Relaxed point defects in K2As3 (Fddd)

Each is one defect in a periodic cell, named by the atoms that it adds and removes. Nearby atoms may have rearranged, and its site needn't be the most stable one. Unless it was free, the lattice is the bulk crystal's, which may come from another functional.

One As vacancy (As35K24, charge +1, atomic moments summing to 0.9 μB), loosely relaxed in r2SCAN:
59
Lattice="7.5534 0 9.8229 -7.5534 0 9.8229 7.5534 -12.9149 0" pbc="T T T"
K 1.898 -3.23 0.017
As 7.371 -11.547 2.367
As 4.266 -7.551 2.43
As 3.065 -5.479 2.498
As 0.751 -0.831 2.591
K 5.651 -9.682 4.829
K 5.651 -5.398 4.877
K 1.863 -3.259 4.92
K -1.921 -1.084 4.898
K 1.87 -7.545 4.987
K 9.382 -11.939 5.242
As 4.452 -11.749 7.302
As 6.841 -7.597 7.342
As 0.472 -5.383 7.343
As 4.463 -3.223 7.301
As 12.004 -11.973 7.366
As 6.841 -11.735 7.436
As 3.275 -9.664 7.377
As 8.04 -9.663 7.354
As 4.45 -7.585 7.382
As -0.718 -7.46 7.419
As -3.108 -3.304 7.369
As -0.712 -3.303 7.359
As 6.851 -3.204 7.432
As 3.288 -1.148 7.433
K 1.883 -11.919 9.498
K 1.871 -3.27 9.748
K 9.434 -11.858 9.82
K 13.13 -9.705 9.787
K 1.848 -7.495 9.785
K 9.419 -7.536 9.75
K 5.656 -5.394 9.849
K -1.87 -1.095 9.808
K 5.659 -9.668 9.894
K -1.917 -5.38 9.886
K 5.686 -1.112 9.915
As -4.422 -0.724 12.145
As 8.223 -5.476 12.244
As 3.066 -5.338 12.241
As 1.678 -10.017 12.281
As 8.222 -9.627 12.285
As 10.619 -9.622 12.27
As 7.029 -7.551 12.307
As 0.67 -5.333 12.307
As -0.515 -3.253 12.256
As 4.259 -3.262 12.289
As 0.674 -1.176 12.262
As 3.073 -1.183 12.28
As 3.711 -11.319 12.359
K -1.919 -1.12 14.644
K 9.43 -11.863 14.73
K 5.649 -5.378 14.67
K 5.728 -9.698 14.778
K 1.878 -7.49 14.766
K 1.867 -3.264 14.799
As 4.439 -7.453 17.141
As 0.487 -1.138 17.122
As 6.841 -11.982 17.178
As 3.248 -5.376 17.216

One As vacancy (As35K24, charge -1), relaxed in r2SCAN:
59
Lattice="7.5534 0 9.8229 -7.5534 0 9.8229 7.5534 -12.9149 0" pbc="T T T"
K 5.714 -9.703 0.049
As 7.199 -11.84 2.453
As 4.245 -7.615 2.456
As 3.094 -5.514 2.466
As 0.741 -1.075 2.538
K 9.641 -11.807 4.761
K 5.678 -9.721 4.806
K 5.639 -5.391 4.884
K 1.912 -3.238 4.883
K -1.836 -1.057 4.859
K 1.869 -7.567 4.97
As 12.023 -11.907 7.348
As 8.05 -9.699 7.329
As -0.692 -3.305 7.333
As 4.47 -11.769 7.378
As 6.868 -11.772 7.425
As 3.265 -9.697 7.377
As 4.458 -7.62 7.351
As 6.855 -7.625 7.351
As -0.692 -7.455 7.396
As 0.502 -5.38 7.368
As -3.089 -3.304 7.376
As 4.454 -3.14 7.379
As 6.85 -3.139 7.382
As 3.262 -1.062 7.356
K 9.428 -11.842 9.777
K 9.437 -7.569 9.753
K 9.422 -3.263 9.834
K 1.862 -3.193 9.764
K 5.585 -9.636 9.944
K 1.916 -7.522 9.853
K -1.896 -5.386 9.905
K 5.641 -5.371 9.85
K -1.993 -1.155 9.9
K 5.675 -1.039 9.923
K 2.092 -11.873 9.97
As 0.739 -9.691 12.191
As 10.6 -9.69 12.246
As -4.458 -1.286 12.206
As 8.198 -9.636 12.303
As 3.097 -9.486 12.345
As 7.038 -7.531 12.263
As 8.25 -5.474 12.258
As 0.696 -5.288 12.297
As 3.094 -5.24 12.267
As -0.519 -3.231 12.294
As 4.24 -3.138 12.274
As 0.637 -1.125 12.25
As 3.038 -1.066 12.312
K -1.968 -1.123 14.608
K 5.56 -9.602 14.652
K 1.875 -7.5 14.717
K 5.653 -5.368 14.651
K 9.424 -11.835 14.778
K 1.88 -3.194 14.801
As 6.868 -11.904 17.131
As 4.465 -7.455 17.182
As 3.272 -5.379 17.187
As 0.493 -1.065 17.221

One interstitial As atom (As37K24, charge +1), relaxed in r2SCAN:
61
Lattice="7.5534 0 9.8229 -7.5534 0 9.8229 7.5534 -12.9149 0" pbc="T T T"
As 7.062 -11.892 2.389
As 3.138 -5.405 2.474
As 0.702 -1.013 2.488
As 4.408 -7.444 2.551
K 5.755 -9.702 4.802
K -1.95 -1.079 4.847
K 9.558 -11.874 4.901
K 5.678 -5.262 4.911
K 1.864 -3.218 4.958
K 1.978 -7.457 5.105
As 8.214 -9.77 7.245
As -0.804 -3.261 7.245
As 7.062 -11.823 7.263
As 4.702 -7.56 7.293
As -0.806 -7.402 7.254
As 0.388 -5.327 7.338
As -3.199 -3.272 7.34
As 3.262 -1.046 7.341
As 12.033 -11.896 7.359
As 4.649 -11.759 7.38
As 7.079 -7.713 7.412
As 6.814 -3.167 7.42
As 4.424 -3.137 7.368
As 3.493 -9.631 7.73
K 1.887 -11.88 9.682
K 1.791 -3.14 9.723
K 9.669 -11.811 9.847
K 9.559 -7.504 9.834
K -2.014 -5.248 9.838
K 9.342 -3.314 9.799
K -1.94 -1.143 9.754
As 3.892 -8.498 9.861
K 5.556 -5.47 9.923
K 5.627 -1.105 9.882
K 1.009 -7.256 10.047
K 6.377 -10.327 10.123
As 3.118 -9.774 12.057
As 4.282 -11.887 12.238
As 0.693 -9.815 12.237
As 2.946 -5.187 12.208
As -0.591 -3.034 12.217
As -4.486 -1.046 12.158
As 10.827 -9.558 12.282
As 7.182 -7.572 12.266
As 4.19 -3.16 12.297
As 3.045 -1.064 12.256
As 0.646 -0.977 12.267
As 8.303 -5.475 12.374
As 0.567 -5.102 12.43
As 8.453 -9.58 12.556
K 1.915 -7.47 14.601
K 5.595 -5.362 14.577
K 5.686 -9.676 14.669
K -1.903 -1.049 14.679
K 1.827 -3.109 14.797
K 9.513 -11.843 14.869
As 4.359 -7.425 17.127
As 3.168 -5.349 17.102
As 6.875 -11.919 17.172
As 0.467 -1.101 17.226
K 5.652 -9.676 19.586

One interstitial As atom (As37K24, charge +3), loosely relaxed in r2SCAN:
61
Lattice="7.5534 0 9.8229 -7.5534 0 9.8229 7.5534 -12.9149 0" pbc="T T T"
As 7.341 -11.566 2.205
As 4.402 -7.43 2.544
As 3.132 -5.399 2.482
As 0.723 -0.812 2.485
K 5.609 -9.684 4.735
K -1.977 -1.146 4.787
K 1.809 -3.219 4.929
K 5.663 -5.33 4.95
K 9.517 -11.777 5.053
K 1.972 -7.41 5.085
As 6.854 -11.738 7.22
As 3.126 -9.93 7.158
As 12.002 -11.976 7.289
As 7.95 -9.649 7.289
As -0.757 -7.314 7.346
As 0.387 -5.225 7.265
As -0.829 -3.175 7.273
As 4.317 -3.227 7.326
As 4.514 -11.903 7.378
As -3.22 -3.225 7.357
As 3.216 -1.105 7.361
As 6.696 -3.302 7.498
As 6.558 -7.741 7.587
As 4.221 -8.003 8.1
K 1.874 -12.486 9.399
K 1.798 -3.174 9.733
K 9.651 -11.836 9.833
K 9.51 -7.468 9.795
K 1.561 -6.982 9.753
K 9.34 -3.379 9.81
K -1.863 -1.182 9.814
As 3.322 -9.817 9.926
K -1.97 -5.279 9.865
K 5.581 -1.111 9.878
K 5.621 -5.403 10.027
K 6.381 -10.013 10.207
As 1.18 -9.678 11.595
As 4.348 -11.845 12.154
As 10.82 -9.525 12.164
As 0.63 -1.098 12.218
As 7.187 -7.554 12.332
As 2.99 -5.261 12.266
As -0.567 -3.164 12.272
As 4.205 -3.214 12.27
As 3.031 -1.141 12.25
As -4.472 -0.906 12.33
As 8.298 -5.451 12.372
As 0.594 -5.245 12.375
As 3.388 -9.661 12.613
As 8.469 -9.561 12.572
K 5.588 -5.355 14.613
K 9.345 -11.985 14.682
K -1.939 -1.181 14.658
K 1.894 -7.383 14.78
K 1.839 -3.214 14.782
K 5.899 -9.651 14.888
As 4.41 -7.385 17.147
As 0.363 -1.283 17.05
As 6.835 -12.07 17.174
As 3.192 -5.327 17.182
K 5.671 -9.616 19.49

One interstitial As atom (As37K24, charge -1), relaxed in r2SCAN:
61
Lattice="7.5534 0 9.8229 -7.5534 0 9.8229 7.5534 -12.9149 0" pbc="T T T"
K 5.685 -9.678 0.06
As 7.137 -11.977 2.336
As 4.145 -7.428 2.454
As 2.894 -5.37 2.471
As 0.776 -1.126 2.545
K 5.619 -9.664 4.789
K 5.773 -5.488 4.771
K -1.856 -1.048 4.846
K 1.831 -7.515 4.951
K 1.938 -3.305 4.957
K 9.552 -12.102 5.103
As 4.497 -11.774 7.269
As 8.085 -9.675 7.259
As 4.485 -7.609 7.294
As -0.691 -7.438 7.306
As -0.661 -3.284 7.273
As 4.565 -3.214 7.276
As 12.095 -11.954 7.371
As 6.897 -11.745 7.424
As 3.307 -9.693 7.427
As 6.876 -7.622 7.397
As 0.506 -5.372 7.418
As 6.956 -3.174 7.398
As 3.386 -1.138 7.429
As -3.053 -3.275 7.463
K 1.948 -11.836 9.794
K 9.526 -11.746 9.775
K 1.989 -7.494 9.782
K 9.389 -7.484 9.767
K 5.614 -5.382 9.824
K 1.902 -3.129 9.763
K -1.814 -1.052 9.808
K 5.717 -9.704 9.868
K -1.837 -5.417 9.948
K 5.727 -1.137 9.893
As 3.241 -9.869 12.202
As 10.589 -9.563 12.245
As -0.119 -8.067 12.154
As 8.066 -5.4 12.239
As 3.077 -5.229 12.213
As -0.42 -2.96 12.247
As -4.389 -1.082 12.216
As 0.778 -0.891 12.234
As 4.399 -11.959 12.349
As 8.195 -9.607 12.279
As 6.963 -7.535 12.28
As 0.671 -5.113 12.286
As 4.291 -3.162 12.255
As 3.169 -1.024 12.274
As 0.895 -10.036 12.881
K 9.472 -11.757 14.745
K 5.648 -9.678 14.71
K 1.944 -7.418 14.736
K 5.635 -5.34 14.651
K 1.958 -3.111 14.749
K -1.785 -1.098 14.68
As 3.291 -5.341 17.15
As 6.933 -11.933 17.229
As 4.475 -7.423 17.24
As 0.583 -1.086 17.179
K 1.919 -3.26 19.627

One interstitial As atom (As37K24, charge -3), relaxed in r2SCAN:
61
Lattice="7.5534 0 9.8229 -7.5534 0 9.8229 7.5534 -12.9149 0" pbc="T T T"
K 1.912 -3.272 0.007
As 7.104 -12.101 2.47
As 4.108 -7.59 2.457
As 2.965 -5.477 2.472
As 0.705 -1.281 2.505
K 5.752 -9.644 4.721
K 5.785 -5.412 4.728
K -1.902 -1.094 4.849
K 9.475 -11.953 4.895
K 1.816 -7.567 4.944
K 1.961 -3.296 4.927
As 4.506 -11.754 7.237
As 8.102 -9.695 7.272
As 4.513 -7.608 7.268
As -0.654 -3.295 7.308
As 6.917 -3.155 7.316
As 3.319 -1.073 7.349
As 12.066 -11.905 7.441
As 6.901 -11.764 7.431
As 3.306 -9.682 7.396
As 6.906 -7.623 7.389
As -0.647 -7.442 7.353
As 4.514 -3.151 7.352
As 0.546 -5.367 7.458
As -3.051 -3.301 7.469
K 9.494 -11.831 9.826
K 9.38 -7.558 9.796
K 2.066 -7.487 9.845
K 5.717 -5.349 9.794
K -1.91 -1.038 9.839
K 1.946 -11.932 9.86
K 5.648 -9.729 9.887
K 1.934 -3.118 9.871
K 5.678 -1.079 9.916
K -1.756 -9.611 9.991
K -1.798 -5.394 10.017
As 3.426 -5.28 12.218
As 4.493 -3.172 12.247
As 0.609 -0.915 12.226
As 4.354 -11.916 12.3
As 0.752 -9.881 12.272
As 3.206 -9.808 12.315
As 8.071 -9.664 12.31
As 10.468 -9.671 12.274
As 6.906 -7.558 12.283
As -0.049 -7.354 12.268
As 8.12 -5.462 12.253
As 0.885 -5.091 12.299
As -0.609 -2.938 12.253
As -4.436 -1.139 12.255
As 3.079 -1.115 12.289
K 9.474 -11.855 14.714
K 5.632 -9.719 14.742
K 2.053 -7.505 14.701
K 5.692 -5.346 14.683
K 1.966 -3.132 14.668
K -1.871 -1.036 14.662
As 6.918 -11.903 17.19
As 3.306 -5.376 17.168
As 0.552 -1.075 17.217
As 4.512 -7.452 17.28

K in place of one As atom (As35K25, charge +2), loosely relaxed in r2SCAN:
60
Lattice="7.5534 0 9.8229 -7.5534 0 9.8229 7.5534 -12.9149 0" pbc="T T T"
K 1.896 -3.25 0.112
As 7.11 -11.662 2.488
As 4.191 -7.528 2.461
As 2.9 -5.512 2.502
As 0.847 -0.768 2.538
K 5.579 -9.635 4.829
K -1.877 -1.124 4.78
K 9.617 -11.63 4.925
K 5.544 -5.388 4.866
K 1.826 -3.222 4.88
K 1.839 -7.596 5.027
As 6.934 -11.796 7.177
As 0.374 -5.363 7.246
As 4.535 -11.844 7.308
As 8.057 -9.698 7.266
As -3.165 -3.295 7.34
As 4.485 -3.19 7.3
As 3.313 -1.099 7.296
As 12.088 -11.986 7.38
As 6.789 -7.648 7.387
As -0.817 -7.43 7.365
As -0.774 -3.274 7.35
As 6.876 -3.218 7.429
As 3.304 -9.788 7.491
As 4.416 -7.695 7.561
K 1.577 -7.423 9.643
K 9.385 -7.585 9.749
K 1.862 -3.27 9.681
K 9.505 -11.901 9.783
K 1.952 -11.77 9.814
K 5.94 -9.957 9.805
K 13.112 -9.637 9.82
K 5.652 -5.414 9.818
K -1.822 -1.096 9.815
K -1.997 -5.373 9.889
K 5.672 -1.146 9.967
As 0.506 -9.558 12.244
As 2.992 -5.395 12.204
As 4.251 -3.366 12.243
As -0.529 -3.218 12.247
As 0.72 -1.19 12.238
As 4.564 -11.892 12.347
As 8.253 -9.751 12.328
As 10.641 -9.64 12.281
K 3.724 -8.678 12.252
As 6.981 -7.705 12.303
As 8.071 -5.58 12.287
As 0.596 -5.331 12.259
As 3.106 -1.265 12.262
As -4.297 -0.879 12.293
K 5.573 -5.383 14.649
K -1.761 -1.129 14.681
K 9.524 -11.969 14.776
K 1.867 -3.266 14.777
K 6.034 -9.862 14.946
K 1.565 -7.262 14.898
As 4.346 -7.446 17.035
As 3.179 -5.351 17.24
As 6.936 -12.016 17.334
As 0.556 -1.183 17.278

K in place of one As atom (As35K25, charge +1, atomic moments summing to 0.5 μB), loosely relaxed in r2SCAN:
60
Lattice="7.5534 0 9.8229 -7.5534 0 9.8229 7.5534 -12.9149 0" pbc="T T T"
K 1.891 -3.239 0.099
As 7.113 -11.676 2.473
As 4.19 -7.517 2.465
As 2.905 -5.503 2.508
As 0.844 -0.777 2.541
K 5.593 -9.638 4.826
K -1.871 -1.114 4.786
K 9.623 -11.639 4.924
K 5.543 -5.385 4.892
K 1.845 -3.207 4.89
K 1.841 -7.601 5.023
As 6.935 -11.804 7.196
As 0.38 -5.365 7.23
As 4.534 -11.841 7.311
As 8.062 -9.694 7.292
As -3.174 -3.287 7.326
As 4.487 -3.183 7.315
As 3.315 -1.099 7.328
As 12.098 -11.973 7.412
As 6.795 -7.65 7.387
As -0.835 -7.427 7.377
As -0.783 -3.289 7.368
As 6.88 -3.223 7.437
As 3.291 -9.796 7.47
As 4.417 -7.698 7.574
K 1.574 -7.425 9.63
K 1.864 -3.273 9.689
K 9.506 -11.894 9.772
K 1.961 -11.772 9.824
K 5.929 -9.954 9.795
K 13.13 -9.644 9.838
K 9.384 -7.582 9.762
K 5.652 -5.416 9.819
K -1.837 -1.087 9.823
K -2.004 -5.372 9.88
K 5.684 -1.142 9.952
As 0.524 -9.559 12.226
K 3.73 -8.683 12.241
As 2.986 -5.401 12.193
As 4.253 -3.365 12.241
As -0.535 -3.219 12.241
As 0.722 -1.188 12.231
As 4.571 -11.889 12.337
As 8.251 -9.743 12.323
As 10.642 -9.641 12.276
As 6.975 -7.706 12.306
As 8.073 -5.575 12.283
As 0.586 -5.33 12.258
As 3.11 -1.269 12.254
As -4.303 -0.89 12.269
K 5.57 -5.38 14.646
K -1.771 -1.119 14.694
K 9.522 -11.969 14.769
K 1.857 -3.265 14.772
K 6.019 -9.873 14.943
K 1.556 -7.274 14.886
As 4.329 -7.459 17.016
As 3.18 -5.359 17.243
As 6.946 -12.011 17.333
As 0.568 -1.173 17.272

As in place of one K atom (As37K23, charge -2), relaxed in r2SCAN:
60
Lattice="7.5534 0 9.8229 -7.5534 0 9.8229 7.5534 -12.9149 0" pbc="T T T"
As 7.048 -11.862 2.439
As 4.221 -7.52 2.416
As 3.063 -5.413 2.478
As 0.685 -1.023 2.451
K 5.633 -9.63 4.781
K 5.683 -5.31 4.812
K 1.878 -7.511 4.926
K 1.877 -3.25 4.895
K -1.866 -1.099 4.931
K 9.426 -11.835 4.965
As 12.003 -11.935 7.275
As 4.463 -11.708 7.259
As 6.86 -11.683 7.339
As 8.03 -9.613 7.259
As 4.432 -7.544 7.338
As 6.833 -7.545 7.29
As 0.522 -5.416 7.347
As -0.662 -3.343 7.302
As 4.448 -3.156 7.265
As 3.256 -1.079 7.35
As 3.25 -9.636 7.389
As -0.668 -7.497 7.359
As -3.04 -3.336 7.475
As 6.838 -3.161 7.482
K 1.905 -11.862 9.713
K 9.423 -7.581 9.737
K 13.046 -9.801 9.816
K 5.697 -9.664 9.844
K 1.839 -7.512 9.822
K -5.637 -3.232 9.809
K 1.87 -3.081 9.766
K -1.557 -0.954 9.838
K 5.61 -5.341 9.86
K 5.513 -1.066 9.917
K -1.784 -5.417 9.972
As 9.233 -12.838 10.922
As 3.022 -5.31 11.856
As -0.485 -3.223 12.095
As 4.273 -11.858 12.227
As 0.677 -9.781 12.197
As 8.215 -9.619 12.203
As 10.605 -9.613 12.224
As 8.215 -5.415 12.192
As -4.469 -1.021 12.232
As 3.08 -9.78 12.278
As 7.048 -7.516 12.3
As 4.23 -3.26 12.465
As 3.111 -1.066 12.528
As 0.729 -5.32 12.65
As 0.629 -1.124 12.787
K 5.613 -5.403 14.607
K 5.687 -9.722 14.672
K 1.944 -7.51 14.68
K -1.972 -1.14 14.673
K 9.422 -11.711 14.764
K 1.905 -3.327 14.934
As 6.844 -11.932 17.188
As 4.491 -7.494 17.17
As 3.319 -5.41 17.232
As 0.489 -1.089 17.189

One As vacancy (As71K48, charge +2, atomic moments summing to 0.5 μB), relaxed in r2SCAN:
119
Lattice="0 -12.9149 9.8229 0 -12.9149 -9.8229 15.1068 -8.61 0" pbc="T T T"
As 14.987 -20.115 -7.427
As 8.25 -18.213 -7.361
As 10.647 -18.209 -7.405
As 7.056 -16.141 -7.377
As 3.14 -13.598 -7.42
As 0.742 -13.735 -7.33
K 13.196 -18.259 -4.985
K 5.676 -14.026 -4.984
K 13.18 -22.594 -4.926
K 9.427 -20.43 -4.911
K 5.675 -18.32 -4.949
K 1.893 -16.179 -4.912
K 9.445 -16.141 -4.858
K 9.457 -11.857 -4.91
K 9.443 -24.728 -4.845
K 1.889 -20.444 -4.839
K 1.85 -11.941 -4.57
As 12.008 -28.948 -2.491
As 10.823 -26.87 -2.465
As 12.021 -24.799 -2.466
As 14.417 -24.799 -2.501
As 4.494 -24.645 -2.471
As 8.069 -22.57 -2.472
As 6.876 -20.501 -2.464
As 11.995 -20.346 -2.511
As 0.496 -18.269 -2.481
As 12.005 -16.198 -2.454
As 14.4 -16.183 -2.493
As 4.495 -16.121 -2.502
As 8.071 -14.024 -2.468
As 4.488 -11.964 -2.456
As 6.885 -11.949 -2.487
As 12.004 -11.789 -2.477
As 0.484 -9.652 -2.489
As 4.475 -7.448 -2.484
As 14.405 -28.954 -2.434
As 6.888 -24.65 -2.413
As 3.292 -22.568 -2.423
As 4.483 -20.491 -2.418
As 14.39 -20.335 -2.438
As 10.816 -18.266 -2.443
As 6.891 -16.098 -2.434
As 3.305 -14.047 -2.434
As 14.399 -11.81 -2.413
As 10.82 -9.719 -2.444
As 6.873 -7.442 -2.429
As 3.283 -5.37 -2.444
K 1.907 -24.828 -0.336
K 13.134 -31.182 -0.062
K 9.441 -29.034 -0.089
K 1.87 -20.359 -0.062
K 9.442 -20.438 -0.059
K 1.885 -16.147 -0.071
K 9.435 -11.84 -0.064
K 1.887 -7.528 -0.07
K 5.721 -26.918 -0.028
K 13.206 -26.864 0.05
K 9.469 -24.724 -0.021
K 13.218 -22.58 0.001
K 5.684 -18.279 0.036
K 9.445 -16.142 0.021
K 13.21 -14.009 0.037
K 1.889 -11.835 -0.006
K 5.661 -9.695 -0.003
K 9.418 -7.54 -0.015
K 1.897 -3.253 -0.008
K 5.709 -22.568 0.067
K 13.216 -18.279 0.077
K 5.678 -14.018 0.079
K 13.22 -9.713 0.072
K 5.674 -5.391 0.068
As 11.834 -29.047 2.434
As 8.24 -26.979 2.424
As 14.603 -24.76 2.444
As 10.64 -22.525 2.438
As 3.081 -18.236 2.428
As 0.691 -14.075 2.439
As 10.641 -13.894 2.437
As 8.249 -9.74 2.428
As 3.088 -9.599 2.437
As 4.284 -7.525 2.446
As 0.692 -5.45 2.431
As 10.641 -26.968 2.459
As 3.733 -24.194 2.516
As 1.721 -22.912 2.47
As 8.241 -22.536 2.486
As 7.045 -20.459 2.472
As 11.831 -20.451 2.456
As 8.236 -18.38 2.451
As 10.632 -18.381 2.488
As 0.681 -18.234 2.471
As 4.278 -16.159 2.459
As 14.606 -16.138 2.466
As 3.084 -14.085 2.47
As 8.246 -13.891 2.478
As 7.057 -11.817 2.452
As 11.837 -11.819 2.453
As 10.649 -9.742 2.461
As 0.692 -9.601 2.474
As 3.089 -5.449 2.471
K 13.21 -22.622 4.827
K 5.678 -18.272 4.842
K 13.213 -13.983 4.825
K 5.665 -9.668 4.838
K 13.206 -26.881 4.874
K 13.219 -18.3 4.912
K 9.445 -16.12 4.914
K 5.669 -13.97 4.896
K 1.896 -11.832 4.92
K 5.767 -22.58 4.964
K 1.894 -20.355 4.961
K 9.45 -20.444 4.988
K 1.891 -16.149 4.977
As 6.872 -16.211 7.345
As 0.479 -14.038 7.344
As 12.003 -20.557 7.396
As 14.399 -20.568 7.363
As 8.064 -18.284 7.364
As 4.474 -16.208 7.394

One As vacancy (As71K48, charge +3), relaxed in r2SCAN:
119
Lattice="0 -12.9149 9.8229 0 -12.9149 -9.8229 15.1068 -8.61 0" pbc="T T T"
As 14.927 -20.205 -7.387
As 8.243 -18.229 -7.356
As 10.639 -18.222 -7.393
As 7.053 -16.153 -7.377
As 0.763 -13.776 -7.431
As 3.14 -13.526 -7.329
K 5.673 -18.331 -4.95
K 13.166 -18.269 -4.981
K 5.702 -14.047 -4.982
K 13.138 -22.629 -4.901
K 9.411 -20.447 -4.915
K 1.894 -16.231 -4.895
K 9.441 -16.15 -4.861
K 9.454 -11.872 -4.921
K 9.433 -24.753 -4.842
K 1.886 -20.462 -4.834
K 1.817 -11.967 -4.546
As 12.008 -28.975 -2.486
As 10.821 -26.904 -2.466
As 14.413 -24.826 -2.489
As 4.49 -24.654 -2.453
As 8.066 -22.581 -2.47
As 6.877 -20.512 -2.462
As 11.976 -20.35 -2.5
As 0.493 -18.293 -2.47
As 11.994 -16.207 -2.45
As 14.388 -16.193 -2.492
As 4.496 -16.131 -2.494
As 3.31 -14.056 -2.471
As 8.066 -14.03 -2.457
As 4.48 -11.971 -2.47
As 6.883 -11.958 -2.5
As 11.99 -11.8 -2.476
As 0.469 -9.663 -2.506
As 10.816 -9.73 -2.454
As 4.474 -7.464 -2.483
As 14.406 -28.982 -2.436
As 12.015 -24.833 -2.448
As 6.887 -24.657 -2.407
As 3.291 -22.576 -2.398
As 4.482 -20.501 -2.41
As 14.372 -20.343 -2.446
As 10.804 -18.27 -2.436
As 6.895 -16.101 -2.431
As 14.388 -11.825 -2.426
As 6.871 -7.454 -2.437
As 3.282 -5.384 -2.447
K 1.89 -24.828 -0.344
K 13.115 -31.187 -0.058
K 9.437 -29.056 -0.081
K 9.44 -20.454 -0.058
K 1.874 -20.349 -0.05
K 1.886 -16.153 -0.074
K 9.423 -11.845 -0.055
K 1.885 -7.547 -0.074
K 5.737 -26.947 -0.038
K 9.476 -24.749 -0.011
K 13.213 -22.598 0.001
K 5.683 -18.284 0.039
K 9.44 -16.151 0.034
K 13.198 -14.019 0.048
K 1.884 -11.842 -0.009
K 5.66 -9.707 0.002
K 9.403 -7.551 0.002
K 1.884 -3.318 -0.028
K 13.207 -26.892 0.061
K 5.731 -22.576 0.072
K 13.213 -18.287 0.083
K 5.669 -14.014 0.085
K 13.184 -9.746 0.079
K 5.671 -5.406 0.073
As 11.827 -29.064 2.44
As 8.239 -26.994 2.429
As 14.601 -24.762 2.442
As 10.643 -22.536 2.446
As 8.234 -18.396 2.448
As 3.083 -18.232 2.434
As 0.687 -14.082 2.443
As 10.629 -13.91 2.442
As 8.238 -9.754 2.438
As 3.084 -9.613 2.438
As 4.279 -7.541 2.444
As 0.685 -5.469 2.437
As 10.639 -26.982 2.463
As 3.632 -24.108 2.5
As 1.576 -22.929 2.502
As 8.241 -22.545 2.491
As 7.046 -20.47 2.476
As 11.828 -20.463 2.457
As 10.633 -18.393 2.483
As 0.681 -18.23 2.478
As 4.277 -16.16 2.468
As 14.601 -16.154 2.466
As 3.085 -14.087 2.47
As 8.235 -13.903 2.478
As 7.046 -11.83 2.458
As 11.826 -11.837 2.462
As 10.638 -9.759 2.471
As 0.688 -9.616 2.472
As 3.083 -5.467 2.472
K 13.213 -22.63 4.824
K 5.673 -18.285 4.839
K 13.208 -14.006 4.827
K 5.657 -9.682 4.839
K 13.199 -26.894 4.866
K 13.218 -18.311 4.906
K 9.438 -16.147 4.909
K 5.668 -13.972 4.903
K 1.897 -11.838 4.926
K 5.77 -22.58 4.964
K 9.448 -20.448 4.989
K 1.885 -20.337 4.973
K 1.888 -16.152 4.984
As 6.867 -16.227 7.341
As 11.992 -20.573 7.406
As 14.394 -20.582 7.372
As 8.06 -18.3 7.366
As 4.469 -16.225 7.386
As 0.464 -14.054 7.387

One K vacancy (As72K47, charge -1), relaxed in r2SCAN:
119
Lattice="0 -12.9149 9.8229 0 -12.9149 -9.8229 15.1068 -8.61 0" pbc="T T T"
As 14.604 -20.448 -7.368
As 8.244 -18.226 -7.356
As 10.64 -18.221 -7.409
As 7.052 -16.149 -7.38
As 3.086 -13.92 -7.393
As 0.689 -13.918 -7.346
K 13.195 -18.271 -4.985
K 5.686 -14.015 -4.984
K 13.218 -22.584 -4.934
K 9.444 -20.429 -4.892
K 5.657 -18.297 -4.939
K 1.9 -16.148 -4.902
K 9.437 -11.86 -4.889
K 5.662 -9.713 -4.929
K 1.875 -7.532 -4.9
K 9.437 -24.752 -4.846
K 1.882 -20.412 -4.844
K 9.441 -16.146 -4.836
K 1.887 -11.842 -4.817
As 12.022 -28.97 -2.469
As 10.832 -26.89 -2.456
As 14.422 -24.81 -2.486
As 4.457 -24.684 -2.482
As 3.266 -22.604 -2.45
As 8.049 -22.605 -2.466
As 6.857 -20.526 -2.481
As 12.008 -20.363 -2.519
As 14.4 -20.341 -2.491
As 10.804 -18.288 -2.457
As 14.405 -16.196 -2.525
As 4.477 -16.091 -2.525
As 3.296 -14.011 -2.475
As 8.072 -14.002 -2.461
As 4.481 -11.952 -2.487
As 6.874 -11.925 -2.518
As 12.024 -11.761 -2.478
As 0.474 -9.669 -2.479
As 10.832 -9.683 -2.46
As 4.459 -7.477 -2.485
As 14.419 -28.969 -2.428
As 12.028 -24.811 -2.426
As 6.856 -24.684 -2.435
As 4.46 -20.527 -2.43
As 0.502 -18.279 -2.447
As 12.006 -16.204 -2.421
As 6.876 -16.088 -2.423
As 14.42 -11.759 -2.43
As 6.854 -7.476 -2.428
As 3.272 -5.399 -2.443
K 9.441 -29.061 -0.077
K 1.888 -24.755 -0.064
K 9.467 -20.448 -0.08
K 1.897 -16.059 -0.062
K 9.414 -11.847 -0.081
K 1.875 -7.626 -0.064
K 13.226 -31.202 0.008
K 5.657 -26.917 0.007
K 9.47 -24.728 -0.018
K 13.409 -22.483 0.007
K 1.892 -20.412 -0.002
K 5.654 -18.256 0.011
K 9.44 -16.145 -0.031
K 13.227 -14.035 0.008
K 5.472 -9.807 0.006
K 9.409 -7.56 -0.016
K 1.881 -3.266 -0.002
K 13.23 -26.866 0.082
K 5.666 -22.6 0.065
K 13.279 -18.321 0.051
K 5.601 -13.966 0.051
K 13.215 -9.686 0.066
K 5.652 -5.421 0.082
As 11.829 -29.056 2.439
As 8.242 -26.985 2.417
As 0.69 -22.677 2.432
As 10.659 -22.526 2.422
As 7.058 -20.457 2.447
As 8.247 -18.376 2.44
As 3.094 -18.241 2.408
As 10.634 -13.918 2.437
As 11.823 -11.836 2.442
As 8.222 -9.767 2.423
As 0.679 -5.44 2.411
As 10.637 -26.979 2.467
As 4.278 -24.758 2.45
As 14.612 -24.764 2.481
As 3.086 -22.679 2.477
As 8.259 -22.532 2.482
As 11.846 -20.445 2.459
As 10.644 -18.373 2.481
As 0.687 -18.242 2.484
As 4.296 -16.165 2.495
As 14.584 -16.125 2.495
As 0.716 -14.094 2.483
As 3.094 -14.098 2.492
As 8.236 -13.92 2.482
As 7.035 -11.847 2.463
As 10.621 -9.762 2.48
As 0.677 -9.584 2.491
As 3.055 -9.588 2.479
As 4.268 -7.529 2.478
As 3.085 -5.441 2.478
K 13.23 -22.603 4.838
K 5.656 -18.309 4.838
K 13.225 -13.977 4.838
K 5.649 -9.685 4.837
K 13.22 -26.913 4.886
K 13.235 -18.279 4.893
K 9.441 -16.144 4.939
K 5.646 -14.011 4.894
K 1.889 -11.838 4.879
K 9.444 -20.457 4.977
K 1.89 -16.188 4.982
As 14.424 -20.516 7.34
As 12.024 -20.518 7.391
As 8.05 -18.312 7.363
As 4.462 -16.234 7.397
As 6.86 -16.231 7.353
As 0.507 -13.987 7.369
